Relaxed crystal structures

Cd5Mn2O8 (Immm), relaxed in r2SCAN+U:
{"group": "Immm", "cell": {"a": 6.44, "b": 6.556, "c": 9.205}, "sites": [["Mn", "2a", 0, 0, 0], ["Mn", "2b", 0, 0.5, 0.5], ["Cd", "2d", 0.5, 0, 0.5], ["Cd", "8k", 0.25, 0.25, 0.25], ["O", "4j", 0.5, 0, 0.2431], ["O", "4i", 0, 0, 0.21], ["O", "8n", 0.2171, 0.2065, 0]]}

Mg10Mn3O16 (C2/m), relaxed in r2SCAN+U:
{"group": "C2/m", "cell": {"a": 8.373, "b": 8.358, "c": 8.304, "beta": 90.78}, "sites": [["Mn", "2a", 0, 0, 0], ["Mn", "4i", 0.2507, 0, 0.2478], ["Mg", "2c", 0, 0, 0.5], ["Mg", "2d", 0, 0.5, 0.5], ["Mg", "4e", 0.25, 0.25, 0], ["Mg", "4f", 0.25, 0.25, 0.5], ["Mg", "8j", 0.0014, 0.2607, 0.2446], ["O", "4i", 0.227, 0, 0.0174], ["O", "4g", 0, 0.2264, 0], ["O", "4i", 0.0154, 0, 0.236], ["O", "4i", 0.4716, 0, 0.2586], ["O", "8j", 0.2492, 0.2284, 0.248], ["O", "4i", 0.2453, 0, 0.4778], ["O", "4h", 0, 0.2477, 0.5]]}

Ni10Mn3O16 (C2/m), relaxed in r2SCAN+U:
{"group": "C2/m", "cell": {"a": 8.337, "b": 8.324, "c": 8.275, "beta": 90.83}, "sites": [["Mn", "2a", 0, 0, 0], ["Mn", "4i", 0.2515, 0, 0.2473], ["Ni", "2c", 0, 0, 0.5], ["Ni", "2d", 0, 0.5, 0.5], ["Ni", "4e", 0.25, 0.25, 0], ["Ni", "4f", 0.25, 0.25, 0.5], ["Ni", "8j", 0.001, 0.2582, 0.2465], ["O", "4i", 0.228, 0, 0.0167], ["O", "4g", 0, 0.2277, 0], ["O", "4i", 0.0158, 0, 0.2366], ["O", "4i", 0.4731, 0, 0.2589], ["O", "8j", 0.2496, 0.2285, 0.2486], ["O", "4i", 0.2439, 0, 0.4773], ["O", "4h", 0, 0.2474, 0.5]]}

Mg3Mn2O6 (C2/m), relaxed in r2SCAN+U:
{"group": "C2/m", "cell": {"a": 5.377, "b": 8.699, "c": 5.303, "beta": 113.31}, "sites": [["Mg", "4g", 0, 0.1738, 0], ["Mg", "2c", 0, 0, 0.5], ["Mn", "4h", 0, 0.3387, 0.5], ["O", "4i", 0.2485, 0, 0.2825], ["O", "8j", 0.2886, 0.3163, 0.2604]]}

Mg10Mn3O16 (C2/m), relaxed in r2SCANh:
{"group": "C2/m", "cell": {"a": 8.345, "b": 8.33, "c": 8.273, "beta": 90.86}, "sites": [["Mn", "2a", 0, 0, 0], ["Mn", "4i", 0.2507, 0, 0.2477], ["Mg", "2c", 0, 0, 0.5], ["Mg", "2d", 0, 0.5, 0.5], ["Mg", "4e", 0.25, 0.25, 0], ["Mg", "4f", 0.25, 0.25, 0.5], ["Mg", "8j", 0.0012, 0.2604, 0.2446], ["O", "4i", 0.2263, 0, 0.0178], ["O", "4g", 0, 0.2257, 0], ["O", "4i", 0.0155, 0, 0.2356], ["O", "4i", 0.4706, 0, 0.2583], ["O", "8j", 0.249, 0.2278, 0.248], ["O", "4i", 0.2452, 0, 0.4772], ["O", "4h", 0, 0.2479, 0.5]]}

Mg10Mn3O16 (Pmmm), relaxed in r2SCAN+U:
{"group": "Pmmm", "cell": {"a": 5.877, "b": 5.932, "c": 8.327}, "sites": [["Mn", "1a", 0, 0, 0], ["Mn", "1b", 0.5, 0, 0], ["Mn", "1h", 0.5, 0.5, 0.5], ["Mg", "1g", 0, 0.5, 0.5], ["Mg", "1d", 0.5, 0, 0.5], ["Mg", "8A", 0.2433, 0.2604, 0.2454], ["O", "4y", 0.2525, 0.2088, 0], ["O", "4z", 0.275, 0.2673, 0.5], ["O", "2q", 0, 0, 0.2263], ["O", "2t", 0.5, 0.5, 0.2696], ["O", "2s", 0.5, 0, 0.2346], ["O", "2r", 0, 0.5, 0.2614]]}

Mg10Mn3O16 (C2/m), relaxed in r2SCAN+U:
{"group": "C2/m", "cell": {"a": 10.291, "b": 5.898, "c": 10.102, "beta": 110.82}, "sites": [["Mn", "2a", 0, 0, 0], ["Mn", "4i", 0.2549, 0, 0.2475], ["Mg", "4i", 0.7022, 0, 0.0713], ["Mg", "8j", 0.0008, 0.2579, 0.2472], ["Mg", "2c", 0, 0, 0.5], ["Mg", "2d", 0, 0.5, 0.5], ["Mg", "4f", 0.25, 0.25, 0.5], ["O", "8j", 0.1247, 0.2165, 0.1262], ["O", "4i", 0.9002, 0, 0.1222], ["O", "4i", 0.3653, 0, 0.1388], ["O", "8j", 0.3701, 0.2321, 0.3687], ["O", "4i", 0.1287, 0, 0.3735], ["O", "4i", 0.6189, 0, 0.3796]]}
